Relaxed crystal structures

La17Sc6MoO36 (P1), relaxed in HSE06:
{"group": "P1", "cell": {"a": 9.912, "b": 9.928, "c": 11.362, "alpha": 90.31, "beta": 90.3, "gamma": 120.09}, "sites": [["Mo", "1a", 0.7131, 0.6049, 0.5383], ["La", "1a", 0.3057, 0.4061, 0.4652], ["La", "1a", 0.4093, 0.1108, 0.5381], ["La", "1a", 0.6041, 0.8851, 0.4663], ["La", "1a", 0.8947, 0.2945, 0.5372], ["La", "1a", 0.102, 0.7074, 0.4629], ["La", "1a", 0.3705, 0.9308, 0.8753], ["La", "1a", 0.951, 0.7265, 0.7869], ["La", "1a", 0.0658, 0.4393, 0.8707], ["La", "1a", 0.2624, 0.2207, 0.7937], ["La", "1a", 0.5587, 0.6217, 0.8626], ["La", "1a", 0.7709, 0.0383, 0.796], ["La", "1a", 0.0435, 0.2689, 0.2069], ["La", "1a", 0.6279, 0.0712, 0.135], ["La", "1a", 0.7311, 0.7709, 0.2052], ["La", "1a", 0.9332, 0.5603, 0.1252], ["La", "1a", 0.2261, 0.9608, 0.2086], ["La", "1a", 0.4406, 0.374, 0.1236], ["Sc", "1a", -0.0019, -0.0033, -0.0002], ["Sc", "1a", 0.0001, 0, 0.501], ["Sc", "1a", 0.6707, 0.3479, 0.3392], ["Sc", "1a", 0.6646, 0.3296, 0.8267], ["Sc", "1a", 0.3339, 0.6679, 0.6671], ["Sc", "1a", 0.3349, 0.6678, 0.1673], ["O", "1a", 0.3645, 0.8481, 0.5523], ["O", "1a", 0.6442, 0.1557, 0.447], ["O", "1a", 0.1589, 0.5152, 0.5472], ["O", "1a", 0.8422, 0.501, 0.4638], ["O", "1a", 0.5092, 0.6431, 0.5671], ["O", "1a", 0.5296, 0.3824, 0.4612], ["O", "1a", 0.0333, 0.1997, 0.4051], ["O", "1a", 0.946, 0.7894, 0.5912], ["O", "1a", 0.7868, 0.8029, 0.4072], ["O", "1a", 0.2046, 0.1697, 0.5935], ["O", "1a", 0.1721, 0.9674, 0.4101], ["O", "1a", 0.8313, 0.0349, 0.5931], ["O", "1a", 0.0251, 0.1794, 0.8866], ["O", "1a", 0.3008, 0.4814, 0.7782], ["O", "1a", 0.8157, 0.8413, 0.884], ["O", "1a", 0.5109, 0.8197, 0.7848], ["O", "1a", 0.1493, 0.9681, 0.8839], ["O", "1a", 0.1751, 0.6917, 0.7757], ["O", "1a", 0.6912, 0.5207, 0.7177], ["O", "1a", 0.6359, 0.1312, 0.931], ["O", "1a", 0.4593, 0.1511, 0.7395], ["O", "1a", 0.8655, 0.5061, 0.9221], ["O", "1a", 0.8388, 0.2981, 0.738], ["O", "1a", 0.4949, 0.3638, 0.9216], ["O", "1a", 0.6942, 0.5134, 0.2145], ["O", "1a", 0.973, 0.819, 0.1153], ["O", "1a", 0.4843, 0.1848, 0.2285], ["O", "1a", 0.1823, 0.1538, 0.1129], ["O", "1a", 0.8272, 0.315, 0.2286], ["O", "1a", 0.8451, 0.0282, 0.1157], ["O", "1a", 0.3645, 0.8731, 0.0774], ["O", "1a", 0.3085, 0.4663, 0.2625], ["O", "1a", 0.1305, 0.495, 0.072], ["O", "1a", 0.5383, 0.8396, 0.2625], ["O", "1a", 0.5026, 0.6342, 0.0677], ["O", "1a", 0.1588, 0.6965, 0.2626]]}

La17BiSc6O36 (P1), relaxed in HSE06:
{"group": "P1", "cell": {"a": 9.963, "b": 9.984, "c": 11.401, "alpha": 90.12, "beta": 90.13, "gamma": 119.99}, "sites": [["Bi", "1a", 0.7096, 0.5939, 0.5407], ["La", "1a", 0.2982, 0.4039, 0.4635], ["La", "1a", 0.4028, 0.1067, 0.5389], ["La", "1a", 0.6034, 0.8901, 0.4627], ["La", "1a", 0.8942, 0.2922, 0.5386], ["La", "1a", 0.1067, 0.7082, 0.4619], ["La", "1a", 0.3726, 0.932, 0.873], ["La", "1a", 0.9589, 0.7327, 0.7917], ["La", "1a", 0.0664, 0.4397, 0.8712], ["La", "1a", 0.2662, 0.2252, 0.7938], ["La", "1a", 0.5582, 0.6254, 0.8694], ["La", "1a", 0.7735, 0.0389, 0.7953], ["La", "1a", 0.0417, 0.267, 0.2058], ["La", "1a", 0.6265, 0.0669, 0.1309], ["La", "1a", 0.7347, 0.7748, 0.2036], ["La", "1a", 0.9327, 0.5595, 0.1265], ["La", "1a", 0.226, 0.9598, 0.2057], ["La", "1a", 0.441, 0.3744, 0.1266], ["Sc", "1a", 0.0005, -0.0004, -0.001], ["Sc", "1a", 0.001, 0.0021, 0.4973], ["Sc", "1a", 0.667, 0.3348, 0.3341], ["Sc", "1a", 0.6658, 0.3277, 0.8327], ["Sc", "1a", 0.3322, 0.6676, 0.6666], ["Sc", "1a", 0.3336, 0.6665, 0.1668], ["O", "1a", 0.3596, 0.8479, 0.5534], ["O", "1a", 0.6413, 0.1511, 0.446], ["O", "1a", 0.1516, 0.5134, 0.5526], ["O", "1a", 0.8444, 0.489, 0.4552], ["O", "1a", 0.4866, 0.6415, 0.5559], ["O", "1a", 0.5171, 0.363, 0.4522], ["O", "1a", 0.0364, 0.209, 0.4068], ["O", "1a", 0.9681, 0.7978, 0.5923], ["O", "1a", 0.8089, 0.848, 0.3961], ["O", "1a", 0.2078, 0.1749, 0.5939], ["O", "1a", 0.1754, 0.9699, 0.4063], ["O", "1a", 0.8306, 0.0331, 0.5946], ["O", "1a", 0.027, 0.1803, 0.885], ["O", "1a", 0.3049, 0.4847, 0.7809], ["O", "1a", 0.8179, 0.8429, 0.8841], ["O", "1a", 0.5135, 0.8206, 0.783], ["O", "1a", 0.1529, 0.9714, 0.8838], ["O", "1a", 0.1771, 0.6931, 0.7814], ["O", "1a", 0.6959, 0.5283, 0.7259], ["O", "1a", 0.6359, 0.1313, 0.9294], ["O", "1a", 0.4627, 0.1573, 0.7406], ["O", "1a", 0.8676, 0.506, 0.9243], ["O", "1a", 0.838, 0.2988, 0.7398], ["O", "1a", 0.4974, 0.3668, 0.9247], ["O", "1a", 0.6942, 0.5143, 0.2186], ["O", "1a", 0.9741, 0.819, 0.1126], ["O", "1a", 0.4858, 0.1812, 0.221], ["O", "1a", 0.1822, 0.1543, 0.113], ["O", "1a", 0.823, 0.3089, 0.2223], ["O", "1a", 0.8458, 0.0278, 0.112], ["O", "1a", 0.3649, 0.871, 0.0741], ["O", "1a", 0.3045, 0.4641, 0.2604], ["O", "1a", 0.1284, 0.4935, 0.0723], ["O", "1a", 0.5359, 0.8369, 0.2606], ["O", "1a", 0.5025, 0.6342, 0.0691], ["O", "1a", 0.1594, 0.6971, 0.2608]]}

La17YSc6O36 (P1), relaxed in HSE06:
{"group": "P1", "cell": {"a": 9.941, "b": 9.944, "c": 11.409, "alpha": 90.05, "beta": 90.11, "gamma": 120.04}, "sites": [["Y", "1a", 0.7085, 0.6006, 0.5391], ["La", "1a", 0.2979, 0.4018, 0.4628], ["La", "1a", 0.4036, 0.1086, 0.5381], ["La", "1a", 0.601, 0.8896, 0.4634], ["La", "1a", 0.8933, 0.2934, 0.5375], ["La", "1a", 0.104, 0.7065, 0.4622], ["La", "1a", 0.3729, 0.9325, 0.8729], ["La", "1a", 0.9571, 0.7318, 0.7912], ["La", "1a", 0.0667, 0.4405, 0.8712], ["La", "1a", 0.2653, 0.2245, 0.7941], ["La", "1a", 0.56, 0.6254, 0.8684], ["La", "1a", 0.7731, 0.0404, 0.7952], ["La", "1a", 0.0417, 0.2675, 0.2059], ["La", "1a", 0.627, 0.069, 0.1307], ["La", "1a", 0.7325, 0.7728, 0.2064], ["La", "1a", 0.9332, 0.56, 0.1265], ["La", "1a", 0.2261, 0.96, 0.2066], ["La", "1a", 0.4407, 0.3741, 0.1259], ["Sc", "1a", -0.0007, -0.0011, 0], ["Sc", "1a", -0.0015, -0.0021, 0.5008], ["Sc", "1a", 0.6683, 0.3395, 0.336], ["Sc", "1a", 0.6663, 0.3328, 0.8302], ["Sc", "1a", 0.3342, 0.6667, 0.6665], ["Sc", "1a", 0.334, 0.6673, 0.1668], ["O", "1a", 0.3617, 0.8476, 0.5523], ["O", "1a", 0.6412, 0.1533, 0.4471], ["O", "1a", 0.1551, 0.513, 0.5503], ["O", "1a", 0.8436, 0.4932, 0.4538], ["O", "1a", 0.4974, 0.6392, 0.5576], ["O", "1a", 0.5214, 0.3713, 0.454], ["O", "1a", 0.0313, 0.2008, 0.4054], ["O", "1a", 0.9589, 0.7911, 0.5925], ["O", "1a", 0.7904, 0.8156, 0.4093], ["O", "1a", 0.2032, 0.17, 0.5941], ["O", "1a", 0.1714, 0.9679, 0.4074], ["O", "1a", 0.8289, 0.0325, 0.594], ["O", "1a", 0.0266, 0.181, 0.8861], ["O", "1a", 0.3046, 0.4842, 0.78], ["O", "1a", 0.8182, 0.8448, 0.885], ["O", "1a", 0.5138, 0.821, 0.7816], ["O", "1a", 0.153, 0.9717, 0.8854], ["O", "1a", 0.1784, 0.6932, 0.7784], ["O", "1a", 0.6961, 0.5347, 0.7293], ["O", "1a", 0.6361, 0.1317, 0.9286], ["O", "1a", 0.4625, 0.1579, 0.7388], ["O", "1a", 0.8681, 0.5063, 0.9247], ["O", "1a", 0.839, 0.3015, 0.7381], ["O", "1a", 0.4955, 0.3648, 0.9246], ["O", "1a", 0.6938, 0.5144, 0.2171], ["O", "1a", 0.9727, 0.819, 0.115], ["O", "1a", 0.4847, 0.1815, 0.2231], ["O", "1a", 0.1818, 0.1543, 0.1135], ["O", "1a", 0.8235, 0.31, 0.2229], ["O", "1a", 0.8453, 0.0275, 0.1149], ["O", "1a", 0.3647, 0.8715, 0.0742], ["O", "1a", 0.3049, 0.4644, 0.2614], ["O", "1a", 0.1306, 0.4951, 0.072], ["O", "1a", 0.5372, 0.8394, 0.2615], ["O", "1a", 0.5052, 0.6358, 0.0709], ["O", "1a", 0.1599, 0.6969, 0.2613]]}

SrLa17Sc6O36 (P1), relaxed in HSE06:
{"group": "P1", "cell": {"a": 9.943, "b": 9.939, "c": 11.512, "alpha": 90.01, "beta": 90.17, "gamma": 119.68}, "sites": [["Sr", "1a", 0.7099, 0.6024, 0.5374], ["La", "1a", 0.2922, 0.4007, 0.46], ["La", "1a", 0.404, 0.1121, 0.5371], ["La", "1a", 0.6182, 0.9062, 0.4541], ["La", "1a", 0.8958, 0.2973, 0.5422], ["La", "1a", 0.1023, 0.7038, 0.4597], ["La", "1a", 0.3724, 0.9339, 0.8754], ["La", "1a", 0.9557, 0.7325, 0.7913], ["La", "1a", 0.0636, 0.4378, 0.875], ["La", "1a", 0.2657, 0.2242, 0.7937], ["La", "1a", 0.5602, 0.6246, 0.8742], ["La", "1a", 0.7714, 0.0388, 0.7945], ["La", "1a", 0.0402, 0.2659, 0.2065], ["La", "1a", 0.6275, 0.0686, 0.1266], ["La", "1a", 0.7359, 0.7744, 0.2034], ["La", "1a", 0.9338, 0.5594, 0.1281], ["La", "1a", 0.2274, 0.9599, 0.2067], ["La", "1a", 0.44, 0.3725, 0.1284], ["Sc", "1a", 0.0006, 0.0001, -0.0003], ["Sc", "1a", 0.0041, 0.0001, 0.5012], ["Sc", "1a", 0.669, 0.3367, 0.3339], ["Sc", "1a", 0.6659, 0.3351, 0.8332], ["Sc", "1a", 0.327, 0.6632, 0.6755], ["Sc", "1a", 0.3346, 0.667, 0.1671], ["O", "1a", 0.3715, 0.84, 0.549], ["O", "1a", 0.6427, 0.1546, 0.4478], ["O", "1a", 0.1506, 0.5135, 0.5562], ["O", "1a", 0.8527, 0.4867, 0.444], ["O", "1a", 0.4794, 0.6564, 0.5486], ["O", "1a", 0.5071, 0.3545, 0.4464], ["O", "1a", 0.0351, 0.2092, 0.4072], ["O", "1a", 0.9789, 0.8038, 0.5939], ["O", "1a", 0.8079, 0.8411, 0.3997], ["O", "1a", 0.209, 0.1768, 0.5926], ["O", "1a", 0.1789, 0.9701, 0.4074], ["O", "1a", 0.8332, 0.0336, 0.5951], ["O", "1a", 0.0256, 0.1806, 0.8852], ["O", "1a", 0.3063, 0.4845, 0.7799], ["O", "1a", 0.8178, 0.8456, 0.8866], ["O", "1a", 0.5109, 0.8182, 0.7845], ["O", "1a", 0.1526, 0.9725, 0.8848], ["O", "1a", 0.1776, 0.6939, 0.782], ["O", "1a", 0.6951, 0.5353, 0.7453], ["O", "1a", 0.6344, 0.1281, 0.9273], ["O", "1a", 0.4617, 0.1582, 0.738], ["O", "1a", 0.8697, 0.5038, 0.9291], ["O", "1a", 0.8383, 0.3022, 0.7411], ["O", "1a", 0.4909, 0.3603, 0.9284], ["O", "1a", 0.694, 0.5146, 0.2188], ["O", "1a", 0.9748, 0.8192, 0.1136], ["O", "1a", 0.4863, 0.1791, 0.2193], ["O", "1a", 0.1811, 0.1536, 0.1144], ["O", "1a", 0.8208, 0.3057, 0.2182], ["O", "1a", 0.8471, 0.0282, 0.1133], ["O", "1a", 0.3634, 0.8697, 0.0738], ["O", "1a", 0.3026, 0.4635, 0.2616], ["O", "1a", 0.1305, 0.4935, 0.0733], ["O", "1a", 0.5398, 0.841, 0.2585], ["O", "1a", 0.5046, 0.634, 0.0734], ["O", "1a", 0.1615, 0.6975, 0.2611]]}

La17LuSc6O36 (P1), relaxed in HSE06:
{"group": "P1", "cell": {"a": 9.933, "b": 9.937, "c": 11.4, "alpha": 90.06, "beta": 90.15, "gamma": 120.04}, "sites": [["Lu", "1a", 0.7087, 0.6004, 0.5395], ["La", "1a", 0.2993, 0.4023, 0.4632], ["La", "1a", 0.4046, 0.1088, 0.5381], ["La", "1a", 0.6014, 0.8886, 0.4641], ["La", "1a", 0.8934, 0.2935, 0.5373], ["La", "1a", 0.1031, 0.7063, 0.4625], ["La", "1a", 0.3727, 0.9323, 0.8733], ["La", "1a", 0.9565, 0.7314, 0.7903], ["La", "1a", 0.0667, 0.4405, 0.8711], ["La", "1a", 0.265, 0.224, 0.794], ["La", "1a", 0.5602, 0.6251, 0.8675], ["La", "1a", 0.773, 0.0404, 0.7954], ["La", "1a", 0.042, 0.2677, 0.2062], ["La", "1a", 0.6272, 0.0695, 0.1316], ["La", "1a", 0.7323, 0.7723, 0.2069], ["La", "1a", 0.9332, 0.5602, 0.1262], ["La", "1a", 0.2262, 0.96, 0.207], ["La", "1a", 0.4408, 0.3741, 0.1254], ["Sc", "1a", -0.0009, -0.0014, 0.0001], ["Sc", "1a", -0.0017, -0.0026, 0.5011], ["Sc", "1a", 0.6688, 0.3411, 0.3367], ["Sc", "1a", 0.6662, 0.3325, 0.8294], ["Sc", "1a", 0.3344, 0.6667, 0.6665], ["Sc", "1a", 0.3342, 0.6674, 0.167], ["O", "1a", 0.3621, 0.8475, 0.5523], ["O", "1a", 0.6416, 0.1535, 0.447], ["O", "1a", 0.1558, 0.5131, 0.5498], ["O", "1a", 0.8425, 0.4945, 0.4556], ["O", "1a", 0.4999, 0.6391, 0.559], ["O", "1a", 0.5238, 0.3741, 0.4557], ["O", "1a", 0.0313, 0.2001, 0.4054], ["O", "1a", 0.9565, 0.7899, 0.5922], ["O", "1a", 0.7887, 0.8122, 0.4103], ["O", "1a", 0.2032, 0.1694, 0.5941], ["O", "1a", 0.1713, 0.9677, 0.4078], ["O", "1a", 0.8293, 0.0329, 0.5941], ["O", "1a", 0.0265, 0.1809, 0.8863], ["O", "1a", 0.3041, 0.4838, 0.7799], ["O", "1a", 0.818, 0.8446, 0.8849], ["O", "1a", 0.5136, 0.821, 0.7819], ["O", "1a", 0.1527, 0.9714, 0.8853], ["O", "1a", 0.1782, 0.6931, 0.7779], ["O", "1a", 0.6956, 0.5341, 0.7266], ["O", "1a", 0.6363, 0.1321, 0.929], ["O", "1a", 0.4623, 0.157, 0.7388], ["O", "1a", 0.8676, 0.5065, 0.924], ["O", "1a", 0.8391, 0.3013, 0.7379], ["O", "1a", 0.4957, 0.3649, 0.9239], ["O", "1a", 0.6939, 0.5143, 0.2165], ["O", "1a", 0.9727, 0.8191, 0.1154], ["O", "1a", 0.4845, 0.1821, 0.2242], ["O", "1a", 0.1819, 0.1543, 0.1134], ["O", "1a", 0.8242, 0.311, 0.2239], ["O", "1a", 0.8453, 0.0276, 0.1153], ["O", "1a", 0.3648, 0.8718, 0.0747], ["O", "1a", 0.3056, 0.4646, 0.2616], ["O", "1a", 0.1307, 0.4952, 0.0719], ["O", "1a", 0.5374, 0.8394, 0.2618], ["O", "1a", 0.5051, 0.6358, 0.0705], ["O", "1a", 0.1595, 0.6966, 0.2615]]}

BaLa17Sc6O36 (P1), relaxed in r2SCAN:
{"group": "P1", "cell": {"a": 10.019, "b": 10.025, "c": 11.481, "alpha": 89.91, "beta": 90.04, "gamma": 119.97}, "sites": [["Ba", "1a", 0.7049, 0.5981, 0.5381], ["La", "1a", 0.2929, 0.4024, 0.4611], ["La", "1a", 0.3967, 0.1056, 0.5379], ["La", "1a", 0.6016, 0.8948, 0.46], ["La", "1a", 0.8935, 0.2941, 0.5399], ["La", "1a", 0.1058, 0.7065, 0.4603], ["La", "1a", 0.3736, 0.9338, 0.8705], ["La", "1a", 0.9588, 0.7335, 0.796], ["La", "1a", 0.0665, 0.4403, 0.8725], ["La", "1a", 0.2674, 0.2272, 0.7956], ["La", "1a", 0.5588, 0.626, 0.874], ["La", "1a", 0.7736, 0.0403, 0.7949], ["La", "1a", 0.0397, 0.2652, 0.2048], ["La", "1a", 0.6259, 0.0633, 0.1257], ["La", "1a", 0.7356, 0.7745, 0.2042], ["La", "1a", 0.9343, 0.5583, 0.1304], ["La", "1a", 0.2271, 0.9591, 0.2032], ["La", "1a", 0.4404, 0.373, 0.1313], ["Sc", "1a", 0.0004, 0.0002, -0.0004], ["Sc", "1a", 0.0015, 0.0032, 0.4988], ["Sc", "1a", 0.6673, 0.3287, 0.3306], ["Sc", "1a", 0.667, 0.3348, 0.8371], ["Sc", "1a", 0.3307, 0.6674, 0.667], ["Sc", "1a", 0.3337, 0.6659, 0.1667], ["O", "1a", 0.3582, 0.8497, 0.5531], ["O", "1a", 0.6382, 0.1501, 0.4472], ["O", "1a", 0.1479, 0.5136, 0.5561], ["O", "1a", 0.8559, 0.479, 0.4359], ["O", "1a", 0.4745, 0.6442, 0.547], ["O", "1a", 0.4992, 0.3435, 0.4343], ["O", "1a", 0.0346, 0.2099, 0.4075], ["O", "1a", 0.9848, 0.811, 0.5957], ["O", "1a", 0.8088, 0.8493, 0.3977], ["O", "1a", 0.2057, 0.1768, 0.5938], ["O", "1a", 0.1729, 0.9706, 0.4032], ["O", "1a", 0.8291, 0.0312, 0.5943], ["O", "1a", 0.0272, 0.1814, 0.8861], ["O", "1a", 0.3075, 0.4862, 0.7794], ["O", "1a", 0.8187, 0.8467, 0.8868], ["O", "1a", 0.5144, 0.8211, 0.7796], ["O", "1a", 0.1541, 0.9732, 0.8861], ["O", "1a", 0.178, 0.6937, 0.7827], ["O", "1a", 0.6989, 0.5365, 0.7548], ["O", "1a", 0.6345, 0.1272, 0.9266], ["O", "1a", 0.4643, 0.1644, 0.7392], ["O", "1a", 0.8718, 0.5025, 0.9316], ["O", "1a", 0.8381, 0.3035, 0.7409], ["O", "1a", 0.4914, 0.3612, 0.9313], ["O", "1a", 0.6946, 0.5138, 0.22], ["O", "1a", 0.974, 0.818, 0.1122], ["O", "1a", 0.4869, 0.1756, 0.2142], ["O", "1a", 0.1807, 0.1537, 0.1142], ["O", "1a", 0.8189, 0.301, 0.2146], ["O", "1a", 0.8467, 0.0261, 0.1125], ["O", "1a", 0.3629, 0.8662, 0.0704], ["O", "1a", 0.3013, 0.4637, 0.261], ["O", "1a", 0.1309, 0.4932, 0.0736], ["O", "1a", 0.5357, 0.8371, 0.2601], ["O", "1a", 0.5048, 0.6348, 0.0738], ["O", "1a", 0.164, 0.6989, 0.2607]]}
